Relaxed point defects in La2Ti2O7 (P21)

Each is one defect in a periodic cell, named by the atoms that it adds and removes. Nearby atoms may have rearranged, and its site needn't be the most stable one. Unless it was free, the lattice is the bulk crystal's, which may come from another functional.

Ru in place of one Ti atom (La16O56RuTi15, charge -1, atomic moments summing to 1 μB), loosely relaxed in r2SCAN:
88
Lattice="7.784 -5.5638 -0.0024 7.784 5.5638 -0.0024 -1.9456 0 12.9324" pbc="T T T"
O 3.026 -1.357 0.787
O 10.81 -1.361 0.781
O 6.695 -1.281 0.905
O 6.687 4.279 0.898
La 0.994 -0.037 1.013
La 8.783 -0.032 1.021
O 6.936 -3.968 1.182
O 6.943 1.599 1.183
La 4.832 0.239 1.419
La 12.609 0.231 1.423
O 2.766 1.479 1.372
O 10.551 1.493 1.361
Ti 10.689 -2.539 2.25
Ti 6.843 -2.51 2.303
Ti 10.68 3.03 2.259
Ti 6.835 3.059 2.298
O 4.86 -2.742 2.476
O 8.757 -2.08 2.524
O 4.863 2.813 2.478
O 8.754 3.493 2.522
O 3.316 -0.678 3.502
O 6.445 -0.715 3.548
O 11.08 -0.68 3.497
O 6.417 4.853 3.529
O 6.943 -3.426 4.052
O 6.954 2.124 4.052
O 2.794 2.163 4.084
O 10.568 2.164 4.081
Ti 6.795 -5.156 4.937
La 4.847 -2.3 4.949
Ti 2.933 0.414 4.92
Ti 6.798 0.424 4.932
Ti 10.72 0.411 4.915
O 0.979 0.192 5.032
La 4.858 3.253 4.979
O 8.763 0.185 5.064
La 8.773 -2.349 5.209
La 8.763 3.226 5.223
O 4.878 0.819 5.267
O 12.637 0.841 5.257
O 6.578 -1.051 6.242
O 3.128 -1.037 6.211
O 10.946 -1.032 6.212
O 6.579 4.516 6.218
O 7.05 -3.906 6.64
O 2.723 1.728 6.702
O 7.063 1.734 6.682
O 10.433 1.751 6.71
O 8.849 -1.964 7.661
La 12.687 0.517 7.747
O 8.725 3.646 7.662
La 4.845 0.445 7.75
O 4.884 2.958 7.825
O 4.757 -2.577 7.901
Ru 6.821 -2.315 7.874
Ti 2.904 -2.359 8.025
Ti 10.706 -2.344 8.011
La 0.971 0.526 7.991
La 8.764 0.456 7.969
Ti 6.835 3.204 7.992
O 3.025 -0.597 8.866
O 6.653 -0.6 8.906
O 10.878 -0.605 8.853
O 6.658 4.903 8.881
O 7.219 -3.548 9.42
O 2.595 2.12 9.443
O 7.183 2.08 9.397
O 10.275 2.103 9.446
O 4.857 0.731 10.425
O 12.643 0.742 10.417
O 8.767 0.028 10.452
O 0.987 0.058 10.472
Ti -0.987 0.35 10.603
Ti 6.785 0.283 10.614
Ti 2.941 0.269 10.685
Ti 10.719 0.274 10.671
La 8.783 -2.526 11.396
La 8.774 3.045 11.459
O 3.068 -1.256 11.615
O 10.855 -1.256 11.592
O 6.681 -1.175 11.74
O 6.679 4.408 11.726
La 4.845 -2.791 11.873
La 4.853 2.776 11.87
O 6.941 -4.04 12.048
O 6.943 1.515 12.033
O 10.586 1.455 12.149
O 2.8 1.462 12.153

Ru in place of one Ti atom (La16O56RuTi15, charge +1, atomic moments summing to 2.8 μB), loosely relaxed in r2SCAN:
88
Lattice="7.784 -5.5638 -0.0024 7.784 5.5638 -0.0024 -1.9456 0 12.9324" pbc="T T T"
O 3.032 -1.316 0.808
O 10.825 -1.34 0.769
O 6.687 -1.271 0.907
O 6.693 4.291 0.908
La 0.984 -0.016 1.039
La 8.755 0.002 1.029
O 6.943 -3.95 1.171
O 6.933 1.613 1.187
O 10.564 1.53 1.302
La 4.841 0.262 1.444
La 12.644 0.265 1.375
O 2.736 1.552 1.397
Ti 6.792 -2.503 2.296
Ru 10.7 -2.441 2.33
Ti 10.691 3.037 2.251
Ti 6.874 3.076 2.309
O 4.868 -2.751 2.472
O 8.772 -2.049 2.52
O 4.845 2.807 2.477
O 8.755 3.481 2.523
O 3.302 -0.678 3.506
O 6.44 -0.723 3.543
O 11.04 -0.716 3.467
O 6.441 4.836 3.537
O 6.954 -3.432 4.045
O 6.933 2.134 4.048
O 10.575 2.145 4.06
O 2.786 2.177 4.081
Ti 6.803 -5.158 4.921
Ti 2.936 0.399 4.924
Ti 6.786 0.408 4.931
Ti 10.71 0.423 4.935
La 4.863 -2.326 4.989
La 4.884 3.248 5.021
O 0.974 0.194 5.061
O 8.759 0.209 5.065
La 8.744 -2.338 5.238
O 12.64 0.808 5.236
La 8.759 3.208 5.21
O 4.863 0.83 5.267
O 3.142 -1.027 6.211
O 6.583 -1.022 6.24
O 10.919 -1.028 6.209
O 6.587 4.547 6.242
O 7.036 -3.8 6.678
O 10.476 1.739 6.679
O 2.681 1.761 6.699
O 7.039 1.764 6.676
O 8.753 -1.948 7.674
La 4.864 0.446 7.742
La 12.651 0.441 7.732
O 8.76 3.603 7.659
O 4.86 -2.583 7.835
O 4.861 2.989 7.831
Ti 2.902 -2.362 8.02
Ti 6.823 -2.369 8.003
Ti 10.685 -2.363 8.017
La 0.971 0.47 7.958
La 8.753 0.476 7.961
Ti 6.831 3.192 8.003
O 3.049 -0.632 8.849
O 10.835 -0.624 8.849
O 6.668 -0.653 8.88
O 6.678 4.91 8.871
O 7.18 -3.49 9.392
O 2.551 2.102 9.427
O 7.172 2.064 9.387
O 10.338 2.097 9.414
O 0.977 0.043 10.443
O 8.762 0.052 10.443
O 4.858 0.701 10.407
O 12.655 0.705 10.396
Ti -0.997 0.264 10.634
Ti 6.783 0.282 10.632
Ti 2.929 0.242 10.682
Ti 10.723 0.255 10.666
La 8.782 -2.548 11.431
La 8.783 3.016 11.513
O 3.06 -1.278 11.604
O 10.838 -1.261 11.607
O 6.696 -1.178 11.751
O 6.686 4.378 11.752
La 4.862 -2.796 11.864
La 4.842 2.763 11.884
O 6.949 -4.071 12.029
O 6.921 1.502 12.031
O 2.792 1.437 12.15
O 10.607 1.449 12.134

Ru in place of one Ti atom (La16O56RuTi15, charge +3, atomic moments summing to 0.9 μB), loosely relaxed in r2SCAN:
88
Lattice="7.784 -5.5638 -0.0024 7.784 5.5638 -0.0024 -1.9456 0 12.9324" pbc="T T T"
O 2.979 -1.351 0.796
O 10.798 -1.379 0.802
O 6.735 -1.283 0.917
O 6.723 4.284 0.908
La 0.951 -0.044 1.032
La 8.726 0.054 1.027
O 6.948 -3.955 1.149
La 12.675 0.256 1.228
O 6.865 1.61 1.17
La 4.853 0.126 1.286
O 10.589 1.476 1.329
O 2.728 1.624 1.548
Ti 6.728 -2.538 2.311
Ti 10.663 3 2.255
Ti 6.881 3.06 2.316
O 4.873 -2.721 2.433
Ru 10.711 -2.388 2.373
O 4.81 2.899 2.443
O 8.848 -2.055 2.521
O 8.751 3.423 2.508
O 11.01 -0.839 3.452
O 3.282 -0.679 3.477
O 6.476 -0.779 3.554
O 6.463 4.772 3.561
O 6.969 -3.458 4.016
O 6.911 2.104 4.023
O 10.594 2.14 4.053
O 2.816 2.175 4.092
Ti 6.804 -5.172 4.92
Ti 2.942 0.374 4.914
Ti 6.779 0.389 4.919
La 4.873 -2.336 5.008
O 8.77 0.197 5.034
O 0.981 0.194 5.056
Ti 10.681 0.5 5.083
La 4.894 3.228 5.064
La 8.753 -2.348 5.245
O 12.644 0.77 5.23
La 8.745 3.217 5.199
O 4.87 0.791 5.266
O 3.133 -1.058 6.205
O 10.9 -1.059 6.196
O 6.608 -1.026 6.258
O 6.615 4.542 6.263
O 10.478 1.667 6.643
O 7.042 -3.805 6.661
O 2.692 1.744 6.709
O 7.039 1.767 6.659
O 8.754 -1.964 7.693
La 4.869 0.448 7.747
O 8.781 3.568 7.659
O 4.855 -2.596 7.789
La 12.68 0.442 7.774
O 4.869 2.994 7.816
La 0.973 0.452 7.945
Ti 6.817 -2.363 7.989
Ti 10.691 -2.368 8.011
Ti 2.911 -2.335 8.034
La 8.728 0.47 7.982
Ti 6.833 3.195 7.999
O 3.068 -0.663 8.884
O 6.656 -0.676 8.906
O 10.844 -0.637 8.865
O 6.691 4.895 8.894
O 7.169 -3.501 9.382
O 7.156 2.046 9.376
O 2.559 2.1 9.432
O 10.368 2.086 9.395
O 0.984 0.021 10.429
O 8.765 0.082 10.44
O 4.845 0.722 10.435
O 12.671 0.722 10.414
Ti -0.988 0.297 10.647
Ti 6.759 0.329 10.638
Ti 2.904 0.282 10.705
Ti 10.721 0.307 10.656
La 8.763 -2.466 11.275
La 8.768 3.065 11.467
O 3.058 -1.184 11.73
O 10.807 -1.161 11.699
O 6.712 -1.131 11.765
O 6.673 4.407 11.758
La 4.901 -2.75 11.85
La 4.812 2.814 11.865
O 6.908 1.548 12.038
O 7.023 -4.042 12.054
O 2.715 1.498 12.146
O 10.614 1.528 12.099

Pd in place of one Ti atom (La16O56PdTi15, charge -2, atomic moments summing to 2 μB), loosely relaxed in r2SCAN:
88
Lattice="7.784 -5.5638 -0.0024 7.784 5.5638 -0.0024 -1.9456 0 12.9324" pbc="T T T"
O 3.036 -1.352 0.792
O 10.806 -1.348 0.786
O 6.697 -1.278 0.912
O 6.676 4.286 0.894
La 0.993 -0.041 1.028
La 8.779 -0.019 1.024
O 6.936 -3.967 1.211
O 6.94 1.608 1.183
La 4.835 0.25 1.433
O 2.762 1.487 1.377
O 10.554 1.496 1.364
La 12.616 0.238 1.465
Ti 6.845 -2.499 2.322
Ti 10.681 -2.531 2.252
Ti 10.695 3.033 2.261
Ti 6.835 3.076 2.305
O 4.857 -2.753 2.481
O 8.751 -2.065 2.529
O 4.853 2.81 2.469
O 8.752 3.488 2.516
O 3.328 -0.674 3.483
O 6.409 -0.69 3.493
O 11.085 -0.667 3.484
O 6.398 4.854 3.506
O 6.948 2.146 4.047
O 6.938 -3.398 4.068
O 2.776 2.184 4.082
O 10.561 2.171 4.074
Ti 6.808 -5.149 4.948
O 0.982 0.181 4.941
Ti 2.931 0.422 4.895
Ti 6.8 0.414 4.901
Ti 10.712 0.417 4.909
La 4.839 -2.298 4.981
O 8.748 0.158 5.007
La 4.857 3.262 4.962
O 4.86 0.849 5.235
O 12.633 0.856 5.241
La 8.753 3.227 5.229
La 8.764 -2.371 5.256
O 3.106 -1.01 6.188
O 6.543 -0.987 6.173
O 10.977 -1.001 6.202
O 6.575 4.482 6.182
O 7.097 -4.041 6.609
O 2.701 1.738 6.702
O 7.074 1.742 6.687
O 10.35 1.75 6.675
O 8.907 -1.916 7.63
O 4.688 -2.655 7.742
La 4.864 0.438 7.706
La 12.673 0.495 7.702
O 8.725 3.67 7.659
O 4.886 2.957 7.813
Pd 6.813 -2.336 7.935
Ti 2.87 -2.362 8.02
Ti 10.714 -2.349 8.032
La 0.977 0.531 8.036
La 8.751 0.45 7.974
Ti 6.837 3.209 7.999
O 3.078 -0.633 8.869
O 10.901 -0.616 8.867
O 6.654 -0.445 8.895
O 6.638 4.91 8.871
O 2.593 2.097 9.448
O 7.203 2.145 9.432
O 10.282 2.097 9.432
O 7.362 -3.645 9.573
O 12.658 0.765 10.415
O 1.025 -0.063 10.5
O 8.776 0.022 10.462
O 4.859 0.739 10.457
Ti 6.768 0.292 10.623
Ti -1.004 0.37 10.602
Ti 2.938 0.239 10.708
Ti 10.703 0.267 10.68
La 8.768 -2.541 11.425
La 8.762 3.072 11.459
O 3.102 -1.278 11.64
O 10.858 -1.268 11.583
O 6.673 -1.18 11.739
O 6.686 4.399 11.758
La 4.85 -2.811 11.927
La 4.869 2.78 11.875
O 6.951 1.525 12.05
O 6.933 -4.067 12.102
O 2.794 1.447 12.159
O 10.595 1.439 12.158

Pd in place of one Ti atom (La16O56PdTi15), loosely relaxed in r2SCAN:
88
Lattice="7.784 -5.5638 -0.0024 7.784 5.5638 -0.0024 -1.9456 0 12.9324" pbc="T T T"
O 3.023 -1.329 0.788
O 10.825 -1.333 0.784
O 6.693 -1.27 0.896
O 6.695 4.284 0.906
La 0.992 -0.013 1.064
La 8.786 -0.022 1.054
O 6.934 -3.958 1.184
O 6.947 1.599 1.2
O 2.783 1.52 1.321
O 10.56 1.528 1.34
La 12.615 0.24 1.449
La 4.83 0.225 1.525
Ti 10.699 -2.532 2.25
Ti 6.847 -2.494 2.29
Ti 6.835 3.061 2.305
Ti 10.681 3.06 2.262
O 4.869 -2.69 2.47
O 8.762 -2.066 2.509
O 4.873 2.825 2.481
O 8.762 3.508 2.537
O 3.375 -0.694 3.492
O 6.49 -0.68 3.548
O 11.079 -0.668 3.509
O 6.418 4.868 3.536
O 6.951 -3.417 4.048
O 10.572 2.149 4.072
O 2.789 2.227 4.066
O 6.964 2.153 4.067
Ti 6.794 -5.134 4.929
La 4.861 -2.251 4.937
Ti 10.744 0.437 4.919
Ti 6.846 0.435 4.95
La 4.871 3.28 4.975
O 0.943 0.185 5.062
O 8.768 0.206 5.094
Pd 2.951 0.495 5.05
La 8.764 -2.324 5.191
La 8.801 3.268 5.195
O 4.891 0.859 5.301
O 12.65 0.851 5.259
O 3.152 -1.106 6.217
O 10.943 -1.021 6.234
O 6.58 4.563 6.25
O 6.6 -1.014 6.251
O 7.03 -3.798 6.692
O 2.648 1.716 6.682
O 7.04 1.757 6.692
O 10.484 1.753 6.733
O 8.772 -1.954 7.659
La 12.65 0.466 7.725
O 8.75 3.608 7.681
La 4.867 0.437 7.759
O 4.856 2.976 7.833
O 4.864 -2.561 7.887
Ti 6.827 -2.369 7.999
Ti 10.693 -2.327 8.031
La 0.952 0.478 7.985
La 8.762 0.478 7.963
Ti 6.826 3.195 8.003
Ti 2.892 -2.37 8.05
O 3.035 -0.618 8.852
O 6.691 -0.645 8.876
O 10.844 -0.638 8.86
O 6.661 4.913 8.884
O 7.184 -3.489 9.391
O 2.564 2.097 9.406
O 7.168 2.071 9.391
O 10.327 2.094 9.445
O 4.869 0.683 10.409
O 12.644 0.708 10.404
O 8.768 0.042 10.451
O 0.97 0.051 10.46
Ti -1.005 0.266 10.647
Ti 6.794 0.263 10.637
Ti 2.933 0.237 10.689
Ti 10.718 0.246 10.697
La 8.793 -2.566 11.512
La 8.784 3.015 11.529
O 3.062 -1.299 11.581
O 10.854 -1.287 11.596
O 6.695 -1.194 11.748
O 6.679 4.373 11.754
La 4.855 -2.804 11.882
La 4.844 2.739 11.901
O 6.924 -4.071 12.036
O 6.93 1.489 12.033
O 2.817 1.425 12.143
O 10.601 1.428 12.155

Pd in place of one Ti atom (La16O56PdTi15, charge +2, atomic moments summing to 1.8 μB), loosely relaxed in r2SCAN:
88
Lattice="7.784 -5.5638 -0.0024 7.784 5.5638 -0.0024 -1.9456 0 12.9324" pbc="T T T"
O 3.008 -1.306 0.801
O 10.848 -1.35 0.75
O 6.716 -1.278 0.908
O 6.651 4.262 0.924
La 0.93 -0.053 1.033
La 8.781 -0.002 1.033
O 6.944 -3.958 1.176
O 6.946 1.589 1.195
O 10.574 1.548 1.278
La 4.865 0.211 1.422
La 12.648 0.296 1.403
O 2.697 1.563 1.433
Ti 10.702 3.045 2.242
Ti 6.797 -2.511 2.3
Ti 6.895 3.053 2.327
Pd 10.716 -2.388 2.382
O 4.87 -2.729 2.457
O 8.765 -2.004 2.544
O 4.832 2.694 2.472
O 8.745 3.464 2.507
O 11.089 -0.684 3.442
O 6.441 -0.731 3.544
O 3.284 -0.625 3.463
O 6.447 4.814 3.54
O 6.959 -3.438 4.037
O 10.584 2.162 4.049
O 6.919 2.133 4.051
O 2.78 2.216 4.115
Ti 6.805 -5.161 4.919
Ti 2.93 0.404 4.931
Ti 6.779 0.407 4.934
La 4.865 -2.328 4.994
Ti 10.703 0.448 4.951
La 4.876 3.258 5.023
O 0.972 0.195 5.064
O 8.758 0.226 5.056
La 8.737 -2.316 5.236
O 12.644 0.804 5.233
La 8.761 3.207 5.214
O 4.861 0.827 5.265
O 3.134 -1.03 6.191
O 6.588 -1.018 6.245
O 10.905 -1.019 6.203
O 6.593 4.55 6.25
O 7.035 -3.798 6.675
O 10.479 1.731 6.664
O 2.681 1.758 6.679
O 7.036 1.765 6.674
O 8.752 -1.957 7.686
La 12.654 0.445 7.738
La 4.862 0.452 7.745
O 8.764 3.59 7.663
O 4.858 -2.578 7.822
O 4.861 2.995 7.819
La 0.973 0.461 7.95
Ti 2.906 -2.363 8.026
Ti 6.818 -2.367 8.001
Ti 10.69 -2.36 8.005
La 8.756 0.477 7.961
Ti 6.829 3.195 8.001
O 6.668 -0.658 8.885
O 3.049 -0.64 8.85
O 10.839 -0.632 8.852
O 6.682 4.909 8.886
O 7.171 -3.491 9.395
O 2.56 2.091 9.411
O 7.157 2.06 9.383
O 10.356 2.089 9.412
O 0.977 0.034 10.439
O 8.765 0.068 10.443
O 4.848 0.694 10.417
O 12.672 0.701 10.416
Ti -0.985 0.257 10.644
Ti 6.774 0.29 10.63
Ti 2.92 0.234 10.692
Ti 10.725 0.263 10.669
La 8.779 -2.525 11.321
La 8.785 3.009 11.529
O 3.066 -1.279 11.625
O 10.821 -1.261 11.608
O 6.711 -1.172 11.747
O 6.668 4.371 11.76
La 4.886 -2.792 11.866
La 4.813 2.75 11.881
O 6.909 1.505 12.033
O 7.002 -4.074 12.064
O 10.621 1.451 12.134
O 2.752 1.438 12.156

Pd in place of one Ti atom (La16O56PdTi15, charge +4, atomic moments summing to 3.5 μB), loosely relaxed in r2SCAN:
88
Lattice="7.784 -5.5638 -0.0024 7.784 5.5638 -0.0024 -1.9456 0 12.9324" pbc="T T T"
O 10.839 -1.358 0.761
O 3.005 -1.314 0.807
O 6.727 -1.275 0.918
O 6.646 4.265 0.939
La 0.928 -0.065 1.038
La 8.77 0.011 1.039
O 6.96 -3.95 1.157
O 6.918 1.586 1.185
O 10.584 1.556 1.243
La 4.859 0.183 1.417
La 12.652 0.29 1.403
O 2.678 1.556 1.471
Ti 10.689 3.029 2.242
Ti 6.778 -2.521 2.305
Ti 6.89 3.043 2.335
O 4.878 -2.738 2.441
Pd 10.714 -2.387 2.39
O 4.83 2.719 2.476
O 8.747 3.437 2.503
O 8.787 -1.996 2.568
O 11.098 -0.688 3.439
O 3.286 -0.647 3.469
O 6.436 -0.75 3.555
O 6.468 4.784 3.57
O 6.967 -3.456 4.019
O 10.592 2.159 4.047
O 6.918 2.121 4.051
O 2.798 2.214 4.132
Ti 6.805 -5.159 4.919
Ti 2.936 0.4 4.921
Ti 6.782 0.397 4.93
Ti 10.696 0.452 4.947
La 4.864 -2.32 4.998
La 4.884 3.259 5.036
O 0.978 0.206 5.092
O 8.764 0.221 5.055
La 8.732 -2.318 5.227
O 12.65 0.795 5.227
La 8.757 3.214 5.204
O 4.866 0.811 5.264
O 3.133 -1.028 6.206
O 10.913 -1.009 6.219
O 6.601 -1.02 6.258
O 6.596 4.564 6.283
O 7.026 -3.788 6.654
O 10.491 1.728 6.656
O 2.709 1.763 6.675
O 7.029 1.766 6.67
O 8.758 -1.979 7.698
La 4.857 0.444 7.731
La 12.655 0.445 7.723
O 8.762 3.58 7.655
O 4.851 -2.566 7.816
O 4.871 3.005 7.823
La 0.965 0.49 7.895
La 8.756 0.467 7.948
Ti 2.89 -2.372 8.016
Ti 6.804 -2.361 7.994
Ti 10.704 -2.356 8.009
Ti 6.838 3.185 8.005
O 6.668 -0.658 8.886
O 2.991 -0.633 8.867
O 10.843 -0.631 8.857
O 6.741 4.916 8.903
O 7.154 -3.511 9.378
O 7.153 2.043 9.378
O 2.568 2.08 9.401
O 10.359 2.074 9.398
O 8.76 0.077 10.446
O 4.851 0.694 10.416
O 12.659 0.724 10.412
O 0.969 0.034 10.5
Ti -1.079 0.259 10.631
Ti 6.787 0.305 10.626
Ti 3.012 0.231 10.672
Ti 10.718 0.293 10.661
La 8.773 -2.481 11.278
O 3.083 -1.264 11.64
O 10.82 -1.232 11.605
La 8.778 2.982 11.592
O 6.712 -1.157 11.743
O 6.624 4.38 11.756
La 4.897 -2.755 11.877
La 4.8 2.777 11.898
O 7.069 -4.091 12.028
O 6.892 1.516 12.031
O 2.689 1.423 12.11
O 10.628 1.467 12.126

Pd in place of one Ti atom (La16O56PdTi15, charge -4), loosely relaxed in r2SCAN:
88
Lattice="7.784 -5.5638 -0.0024 7.784 5.5638 -0.0024 -1.9456 0 12.9324" pbc="T T T"
O 3.06 -1.323 0.779
O 10.813 -1.284 0.822
O 6.677 -1.269 0.874
O 6.668 4.306 0.858
La 0.984 -0.039 1.002
La 8.747 0.022 1.029
O 6.949 -3.957 1.204
O 6.933 1.646 1.171
O 2.755 1.558 1.305
La 4.856 0.287 1.441
O 10.548 1.524 1.362
La 12.637 0.274 1.498
Ti 6.862 -2.477 2.288
Ti 10.679 -2.502 2.269
Ti 6.835 3.138 2.308
Ti 10.722 3.065 2.253
O 4.86 -2.763 2.452
O 8.742 -2.03 2.487
O 4.833 2.792 2.46
O 8.752 3.507 2.494
O 6.393 -0.652 3.426
O 3.365 -0.633 3.422
O 11.114 -0.639 3.464
O 6.358 4.849 3.456
O 6.927 -3.381 4.024
O 6.94 2.19 4.032
O 2.743 2.215 4.065
O 10.581 2.209 4.066
O 0.981 0.155 4.815
O 8.759 0.182 4.911
Ti 2.903 0.433 4.86
Ti 6.799 0.419 4.854
Ti 10.696 0.43 4.894
Ti 6.817 -5.124 4.959
La 4.872 -2.278 4.979
La 4.845 3.266 4.959
O 4.872 0.847 5.207
O 12.629 0.868 5.239
La 8.746 3.219 5.224
La 8.688 -2.377 5.344
O 3.052 -1.004 6.1
O 6.624 -0.948 6.1
O 6.585 4.469 6.132
O 10.933 -0.998 6.162
O 7.151 -4.052 6.504
O 2.713 1.71 6.646
O 7.123 1.742 6.693
O 10.3 1.725 6.664
O 4.629 -2.5 7.536
O 8.728 3.716 7.636
O 8.942 -2.022 7.664
La 4.895 0.339 7.663
La 12.658 0.557 7.688
O 4.924 2.941 7.747
Ti 2.818 -2.369 8
Ti 10.733 -2.377 8.03
La 8.731 0.323 7.967
La 0.984 0.596 8.012
Ti 6.837 3.207 7.977
O 3.078 -0.637 8.821
O 6.644 4.968 8.83
Pd 6.159 -2.777 8.918
O 10.911 -0.648 8.851
O 6.685 -0.419 8.878
O 2.704 2.039 9.427
O 10.357 2.057 9.412
O 7.208 2.2 9.44
O 7.737 -3.708 9.756
O 1.061 -0.221 10.483
O 8.768 0.019 10.453
O 12.624 0.569 10.544
O 4.879 0.695 10.463
Ti 6.783 0.264 10.615
Ti -0.957 0.357 10.581
Ti 2.946 0.204 10.672
Ti 10.731 0.225 10.694
La 8.774 3.046 11.451
La 8.775 -2.547 11.576
O 3.129 -1.318 11.596
O 10.821 -1.33 11.594
O 6.694 -1.169 11.796
O 6.728 4.379 11.764
La 4.857 -2.834 11.853
La 4.886 2.779 11.851
O 6.952 1.525 12.041
O 6.903 -4.089 12.107
O 2.802 1.4 12.143
O 10.582 1.409 12.16

Pd in place of one Ti atom (La16O56PdTi15, charge -3, atomic moments summing to 1 μB), loosely relaxed in r2SCAN:
88
Lattice="7.784 -5.5638 -0.0024 7.784 5.5638 -0.0024 -1.9456 0 12.9324" pbc="T T T"
O 3.005 -1.427 0.629
O 10.823 -1.355 0.756
O 6.67 -1.336 0.889
O 6.705 4.256 0.892
La 1.002 -0.058 0.981
O 7.017 -4.01 1.11
La 8.791 -0.031 1.054
O 6.948 1.586 1.177
O 10.559 1.439 1.341
La 4.827 0.191 1.424
La 12.606 0.248 1.429
O 2.761 1.459 1.376
Ti 10.672 3.08 2.225
Ti 6.835 -2.591 2.271
Ti 10.652 -2.551 2.273
Ti 6.808 3.041 2.302
O 4.971 -3.021 2.421
O 8.774 -2.071 2.465
O 4.893 2.798 2.464
O 8.786 3.539 2.503
O 3.632 -0.974 3.12
O 6.516 -0.748 3.51
O 11.105 -0.612 3.467
O 6.411 4.823 3.553
O 7.037 2.12 4.029
O 7.018 -3.454 4.059
O 10.535 2.167 4.081
O 2.776 2.367 4.056
La 4.85 -2.23 4.847
Ti 6.748 -5.155 4.944
Pd 2.874 0.367 4.878
Ti 6.826 0.4 4.908
Ti 10.736 0.436 4.906
La 4.839 3.205 4.95
O 8.795 0.173 5.138
La 8.79 3.287 5.21
La 8.789 -2.356 5.255
O 0.753 0.117 5.298
O 5.027 0.84 5.263
O 12.62 0.922 5.268
O 10.993 -1.018 6.221
O 3.213 -1.268 6.315
O 6.574 -1.044 6.255
O 6.399 4.523 6.296
O 6.997 -3.772 6.746
O 7.049 1.795 6.706
O 10.473 1.703 6.782
O 2.612 1.901 6.865
La 4.835 0.415 7.628
O 8.725 -1.871 7.733
La 12.624 0.469 7.691
O 8.724 3.641 7.67
La 0.963 0.484 7.939
O 4.865 -2.59 8.026
Ti 2.931 -2.337 7.981
Ti 6.832 -2.34 8.021
La 8.744 0.516 7.97
O 4.843 2.944 7.982
Ti 6.803 3.216 7.985
Ti 10.694 -2.339 8.111
O 3.034 -0.556 8.838
O 6.628 -0.591 8.877
O 10.824 -0.54 8.863
O 6.661 4.953 8.868
O 7.229 -3.461 9.423
O 7.188 2.107 9.407
O 10.277 2.141 9.459
O 2.499 2.169 9.549
O 0.967 0.008 10.447
O 4.845 0.744 10.42
O 12.651 0.755 10.4
O 8.744 0.058 10.473
Ti -1.004 0.306 10.603
Ti 6.753 0.312 10.622
Ti 2.91 0.28 10.662
Ti 10.705 0.307 10.659
La 8.773 3.026 11.397
La 8.781 -2.488 11.494
O 3.083 -1.249 11.568
O 10.867 -1.223 11.589
O 6.662 -1.157 11.732
O 6.64 4.398 11.695
La 4.862 -2.789 11.864
La 4.831 2.761 11.891
O 6.967 -4.05 12.008
O 6.914 1.526 12.024
O 10.597 1.487 12.131
O 2.777 1.456 12.15

Pd in place of one Ti atom (La16O56PdTi15, charge -1, atomic moments summing to 1 μB), loosely relaxed in r2SCAN:
88
Lattice="7.784 -5.5638 -0.0024 7.784 5.5638 -0.0024 -1.9456 0 12.9324" pbc="T T T"
O 3.017 -1.384 0.708
O 10.822 -1.352 0.773
O 6.693 -1.302 0.891
O 6.685 4.267 0.896
La 0.989 -0.045 1.017
O 6.973 -3.989 1.139
La 8.787 -0.016 1.054
O 6.931 1.582 1.182
O 2.764 1.486 1.349
La 12.599 0.27 1.426
O 10.556 1.482 1.361
La 4.81 0.188 1.479
Ti 6.821 -2.55 2.273
Ti 10.656 -2.544 2.251
Ti 6.787 3.04 2.293
Ti 10.649 3.088 2.255
O 4.928 -2.85 2.431
O 8.777 -2.066 2.498
O 4.875 2.801 2.48
O 8.768 3.509 2.514
O 3.457 -0.866 3.315
O 6.495 -0.708 3.526
O 11.078 -0.686 3.506
O 6.407 4.846 3.535
O 6.985 -3.435 4.047
O 6.981 2.139 4.049
O 10.553 2.134 4.07
O 2.776 2.223 4.065
Ti 6.786 -5.149 4.917
La 4.853 -2.255 4.883
Ti 6.822 0.42 4.92
Ti 10.736 0.427 4.906
Pd 2.937 0.463 5.006
La 4.849 3.25 4.972
O 0.891 0.158 5.117
O 8.766 0.194 5.106
La 8.772 -2.333 5.205
O 12.641 0.869 5.242
La 8.789 3.262 5.189
O 4.928 0.849 5.275
O 3.152 -1.141 6.194
O 6.585 -1.02 6.242
O 10.961 -1.011 6.233
O 6.518 4.554 6.256
O 7.024 -3.783 6.699
O 7.034 1.775 6.694
O 10.477 1.758 6.737
O 2.637 1.821 6.78
O 8.743 -1.905 7.682
La 4.865 0.441 7.706
La 12.634 0.472 7.697
O 8.738 3.63 7.666
O 4.855 -2.549 7.901
O 4.85 2.975 7.898
Ti 2.902 -2.348 8.018
Ti 6.832 -2.349 7.992
La 0.957 0.488 7.963
La 8.763 0.502 7.954
Ti 6.818 3.208 7.993
Ti 10.69 -2.332 8.054
O 3.034 -0.579 8.823
O 6.669 -0.618 8.871
O 10.833 -0.579 8.854
O 6.658 4.937 8.866
O 7.187 -3.473 9.39
O 7.184 2.091 9.395
O 10.311 2.142 9.439
O 2.521 2.15 9.472
O 0.968 0.032 10.44
O 4.859 0.716 10.4
O 12.648 0.737 10.391
O 8.76 0.063 10.451
Ti -1.011 0.285 10.622
Ti 6.775 0.289 10.631
Ti 2.918 0.267 10.667
Ti 10.712 0.269 10.672
La 8.791 -2.532 11.489
La 8.78 3.023 11.474
O 3.071 -1.268 11.565
O 10.856 -1.253 11.591
O 6.686 -1.177 11.736
O 6.654 4.384 11.72
La 4.854 -2.791 11.867
La 4.831 2.746 11.897
O 6.943 -4.058 12.013
O 6.921 1.51 12.027
O 2.793 1.437 12.142
O 10.598 1.462 12.132
